Relaxed surfaces of ZnAgGaSe3 (C2221)

Miller indices refer to the conventional cell with roughly a = 17.0 Å, b = 5.9 Å, c = 5.8 Å. A slab's termination, or an adsorbate's site, needn't be the most stable one. Unless it was free, the lattice is the bulk crystal's, which may come from another functional.

A (110) slab (4 Ag, 4 Ga, 12 Se and 4 Zn atoms), relaxed in r2SCAN+rVV10:
24
Lattice="5.7661 0 0 0 8.842 0 0 0 26.5653" pbc="T T F"
Se 4.645 3.434 8.183
Ag 2.87 1.76 8.295
Se 1.173 0.262 9.226
Zn 3.239 4.669 9.718
Ga 5.729 2.234 9.986
Se 4.283 6.81 9.993
Se 1.251 4.11 10.927
Ga 2.831 8.488 10.934
Se 4.218 1.477 11.736
Zn 5.727 6.06 11.819
Se 1.578 7.609 12.798
Ag 2.829 3.404 12.894
Ag 5.712 0.578 13.671
Se 4.461 5.215 13.767
Zn 2.844 6.764 14.746
Se 1.335 2.505 14.83
Ga 5.715 4.337 15.631
Se 4.134 8.714 15.638
Ga 2.846 1.749 16.58
Se 1.4 6.014 16.572
Zn 0.356 8.155 16.847
Se 4.056 3.72 17.34
Ag 5.753 2.223 18.27
Se 1.762 0.549 18.382

A (310) slab (6 Ag, 6 Ga, 18 Se and 6 Zn atoms), relaxed in r2SCAN+rVV10:
36
Lattice="5.7661 0 0 0 12.1902 0 0 0 24.7188" pbc="T T F"
Se 4.155 10.919 6.643
Se 4.445 3.238 7.225
Se 4.312 7.123 7.389
Ag 3.354 0.923 7.68
Ga 3.243 9.191 7.829
Zn 3.2 5.078 8.073
Ag 5.343 11.223 8.939
Ga 5.669 3.067 9.246
Se 1.319 1.103 9.331
Zn 0.023 7.256 9.34
Se 1.225 5.134 9.397
Se 1.458 9.255 9.391
Se 4.284 3.075 11.246
Ga 2.777 1.18 11.271
Se 4.158 11.375 11.318
Ag 2.955 5.313 11.36
Se 4.401 7.471 11.388
Zn 2.788 9.341 11.485
Zn 5.671 11.515 13.234
Se 1.518 1.194 13.331
Ag 0.072 3.353 13.359
Ga 5.66 7.485 13.448
Se 1.275 9.481 13.401
Se 1.401 5.591 13.473
Se 4.108 3.531 15.322
Se 4.341 11.6 15.327
Zn 2.906 1.409 15.379
Se 4.202 7.563 15.387
Ga 2.786 5.598 15.473
Ag 2.46 9.633 15.78
Zn 0.317 3.587 16.646
Ga 0.36 11.665 16.889
Ag 0.471 7.742 17.038
Se 1.429 1.543 17.329
Se 1.562 5.427 17.494
Se 1.272 9.936 18.076

A (011) slab (10 Ag, 10 Ga, 30 Se and 10 Zn atoms), relaxed in r2SCAN+rVV10:
60
Lattice="8.274 0 0 0 16.6586 0 0 0 22.9603" pbc="T T F"
Se 2.36 8.457 6.647
Se 6.249 3.041 6.74
Se 1.967 13.729 7.247
Se 6.44 13.838 7.345
Se 6.198 8.164 7.399
Se 2.162 2.808 7.459
Zn 8.189 3.81 7.842
Ag 0.267 9.323 7.805
Ga 4.147 9.294 7.821
Zn 4.36 3.88 7.881
Ag 4.157 14.868 7.895
Ga 0.126 14.925 7.992
Ag 2.177 7.342 8.994
Ag 6.187 1.889 9.052
Se 4.181 11.184 9.258
Se 0.038 0.2 9.354
Se 0.06 5.629 9.413
Zn 6.263 12.547 9.389
Zn 2.123 12.557 9.375
Se 4.141 0.181 9.541
Ga 2.115 1.479 9.456
Se 4.249 5.647 9.512
Ga 6.308 6.937 9.455
Se 0.061 11.201 9.564
Se 2.029 2.9 11.439
Se 6.245 2.9 11.521
Zn 4.137 4.212 11.48
Zn 0 4.316 11.48
Se 1.949 8.318 11.496
Se 6.325 8.318 11.464
Ga 0 9.755 11.48
Ag 4.137 9.778 11.48
Se 2.225 13.878 11.482
Se 6.049 13.878 11.479
Ag 0 15.279 11.48
Ga 4.137 15.382 11.48
Se 4.133 0.181 13.419
Se 4.025 5.647 13.448
Se 8.213 11.201 13.396
Ga 6.159 1.479 13.504
Se 8.214 5.629 13.548
Ga 1.966 6.937 13.505
Se 8.236 0.2 13.607
Zn 2.011 12.547 13.571
Zn 6.151 12.557 13.585
Se 4.093 11.184 13.702
Ag 2.087 1.889 13.909
Ag 6.097 7.342 13.967
Ga 8.148 14.925 14.968
Zn 0.085 3.81 15.119
Zn 3.914 3.88 15.079
Ga 4.127 9.294 15.14
Ag 4.117 14.868 15.066
Ag 8.007 9.323 15.156
Se 6.112 2.808 15.501
Se 2.076 8.164 15.561
Se 1.834 13.838 15.615
Se 6.307 13.729 15.714
Se 2.025 3.041 16.22
Se 5.914 8.457 16.314

A (100) slab (4 Ag, 4 Ga, 12 Se and 4 Zn atoms), relaxed in r2SCAN+rVV10:
24
Lattice="5.7661 0 0 0 5.9339 0 0 0 30.9454" pbc="T T F"
Se 1.131 1.458 8.383
Se 4.635 4.476 8.383
Zn 2.883 0 8.517
Ag 2.883 2.967 9.647
Ga 0 0 9.949
Se 4.277 1.364 11.292
Se 1.489 4.57 11.292
Ga 2.883 0 12.712
Ag 0 2.967 12.732
Se 1.552 1.41 14.144
Se 4.214 4.524 14.144
Zn 0 0 15.435
Zn 2.883 2.967 15.511
Se 4.435 1.557 16.801
Se 1.331 4.377 16.801
Ag 2.883 0 18.214
Ga 0 2.967 18.234
Se 1.394 1.603 19.653
Se 4.373 4.331 19.653
Ga 2.883 2.967 20.997
Ag 0 0 21.299
Zn 0 2.967 22.429
Se 4.014 1.509 22.563
Se 1.752 4.425 22.563
